Relaxed surfaces of Sr3F4SnHgS4 (C2221)

Miller indices refer to the conventional cell with roughly a = 34.4 Å, b = 5.8 Å, c = 5.8 Å. A slab's termination, or an adsorbate's site, needn't be the most stable one. Unless it was free, the lattice is the bulk crystal's, which may come from another functional.

A (100) slab (8 F, 2 Hg, 8 S, 2 Sn and 6 Sr atoms), relaxed in r2SCAN:
26
Lattice="5.7504 0 0 0 5.7543 0 0 0 32.5209" pbc="T T F"
Hg 0 0 8.835
S 4.187 1.709 9.019
S 1.564 4.045 9.019
Sn 0 2.877 10.431
S 1.282 1.535 11.979
S 4.469 4.219 11.979
Sr 4.314 1.444 13.387
Sr 1.437 4.31 13.387
F 0 0 14.813
F 2.875 0 14.764
F 2.875 2.877 14.828
F 0 2.877 14.857
Sr 1.432 1.439 16.26
Sr 4.318 4.316 16.26
F 0 0 17.664
F 2.875 0 17.693
F 0 2.877 17.708
F 2.875 2.877 17.757
Sr 4.314 1.433 19.134
Sr 1.437 4.321 19.134
S 1.282 1.342 20.542
S 4.469 4.412 20.542
Sn 0 0 22.09
S 4.187 1.168 23.502
S 1.564 4.586 23.502
Hg 0 2.877 23.686
